Relaxed structures: BiITe on HgI2

In the stack, the two sheets are strained by up to about 3% to share a cell.

The stack (Bi15Hg13I41Te15), relaxed in r2SCAN+rVV10:
84
Lattice="15.7109 0 0 0.3019 15.708 0 0 0 25.08" pbc="T T F"
I 4.845 0.602 6.989
I 14.535 1.811 6.989
I 8.519 3.021 6.994
I 2.499 4.229 6.986
I 12.189 5.438 6.992
I 6.172 6.646 6.991
I 0.152 7.856 6.988
I 9.842 9.063 6.994
I 3.824 10.271 6.988
I 13.515 11.481 6.991
I 7.494 12.686 6.994
I 1.474 13.895 6.988
I 11.167 15.104 6.994
Hg 9.693 1.208 8.812
Hg 3.673 2.418 8.801
Hg 13.363 3.622 8.804
Hg 7.344 4.837 8.809
Hg 1.326 6.041 8.803
Hg 11.016 7.249 8.81
Hg 4.996 8.464 8.808
Hg 14.691 9.667 8.81
Hg 8.669 10.876 8.817
Hg 2.648 12.082 8.809
Hg 12.34 13.288 8.814
Hg 6.319 14.5 8.813
Hg 0.301 15.703 8.806
I 7.845 0 10.596
I 1.831 1.199 10.573
I 11.529 2.412 10.599
I 5.498 3.631 10.58
I 15.207 4.831 10.567
I 9.185 6.042 10.6
I 3.162 7.261 10.583
I 12.864 8.462 10.589
I 6.834 9.666 10.605
I 0.817 10.88 10.599
I 10.506 12.084 10.605
I 4.479 13.284 10.596
I 14.176 14.495 10.603
Te 13.604 0.884 14.283
Te 2.105 1.936 14.311
Te 6.319 2.967 14.305
Te 10.517 4.025 14.288
Te 14.722 5.07 14.316
Te 3.227 6.103 14.302
Te 7.433 7.162 14.283
Te 11.636 8.205 14.297
Te 15.853 9.248 14.284
Te 4.354 10.303 14.275
Te 8.562 11.35 14.282
Te 12.778 12.396 14.278
Te 1.275 13.447 14.275
Te 5.489 14.499 14.289
Te 9.704 15.539 14.29
Bi 0.304 0.167 16.002
Bi 4.521 1.216 16.011
Bi 8.731 2.264 16.006
Bi 12.933 3.307 16.008
Bi 1.439 4.357 16.017
Bi 5.65 5.404 16.006
Bi 9.853 6.448 16.003
Bi 14.064 7.5 16.008
Bi 2.564 8.546 15.999
Bi 6.773 9.592 15.996
Bi 10.982 10.641 15.999
Bi 15.191 11.688 15.994
Bi 3.689 12.734 15.994
Bi 7.901 13.783 16.001
Bi 12.112 14.831 15.999
I 6.944 0.508 18.08
I 11.152 1.554 18.082
I 15.359 2.602 18.082
I 3.859 3.652 18.083
I 8.067 4.697 18.082
I 12.276 5.746 18.082
I 0.775 6.798 18.082
I 4.985 7.841 18.079
I 9.196 8.891 18.079
I 13.406 9.94 18.079
I 1.907 10.983 18.076
I 6.116 12.032 18.078
I 10.327 13.077 18.078
I 14.539 14.122 18.078
I 3.034 15.17 18.079
